Relaxed point defects in Cd5TeSe4 (Imm2)

Each is one defect in a periodic cell, named by the atoms that it adds and removes. Nearby atoms may have rearranged, and its site needn't be the most stable one. Unless it was free, the lattice is the bulk crystal's, which may come from another functional.

One Cd vacancy (Cd29Se24Te6), relaxed in r2SCAN+rVV10:
59
Lattice="-4.3766 0 12.3373 -6.5649 10.9392 3.0843 0 -21.8784 -6.1686" pbc="T T T"
Se -2.146 -17.464 -4.431
Cd -2.041 -19.641 -2.903
Cd -2.213 -15.359 -2.814
Te -5.128 -10.944 -1.483
Se -4.426 -15.352 -1.376
Se -4.398 -6.516 -1.36
Cd -4.371 -17.526 0.143
Cd -4.508 -13.199 0.177
Cd -4.497 -8.687 0.169
Cd -4.346 -4.423 0.277
Se -2.248 -13.131 1.603
Se -2.246 -8.719 1.612
Te -1.398 -0.005 1.595
Se -6.564 -4.454 1.731
Se -2.147 -4.419 1.736
Te -6.593 0.004 1.666
Se -6.587 4.445 1.697
Se -6.553 -13.237 1.843
Se -6.546 -8.66 1.839
Cd -2.201 -10.927 3.082
Cd -6.56 -10.948 3.172
Cd -2.186 -6.605 3.246
Cd -6.581 6.653 3.191
Cd -6.566 -15.421 3.329
Cd -6.558 -2.336 3.286
Cd -2.042 -2.246 3.269
Cd -6.566 2.352 3.282
Cd -6.576 -6.534 3.397
Se -4.31 -2.206 4.692
Se -4.314 2.225 4.681
Se -4.366 -15.37 4.809
Te -8.77 -10.931 4.848
Se -8.802 -6.477 4.809
Se -4.338 -6.483 4.811
Se -4.385 -19.784 4.943
Te -4.347 -10.932 4.885
Cd -4.357 0.015 6.159
Cd -4.368 -17.578 6.296
Cd -8.79 -4.293 6.331
Cd -4.34 -4.308 6.347
Cd -4.383 -13.293 6.417
Cd -8.944 -8.585 6.415
Cd -4.361 -8.57 6.415
Se -6.631 -8.615 7.839
Se -6.571 -4.41 7.809
Se -6.557 4.379 7.836
Se -6.633 -13.261 7.866
Te -6.565 -0.01 7.862
Cd -6.454 -10.932 8.968
Cd -6.598 -6.503 9.469
Cd -6.398 -2.339 9.462
Cd -6.383 2.302 9.48
Se -8.685 -2.337 10.942
Se -8.674 2.303 10.948
Se -8.759 6.482 10.985
Se -4.394 -2.089 11.08
Cd -8.944 -0.018 12.039
Cd -8.732 4.383 12.621
Cd -8.926 8.599 12.579
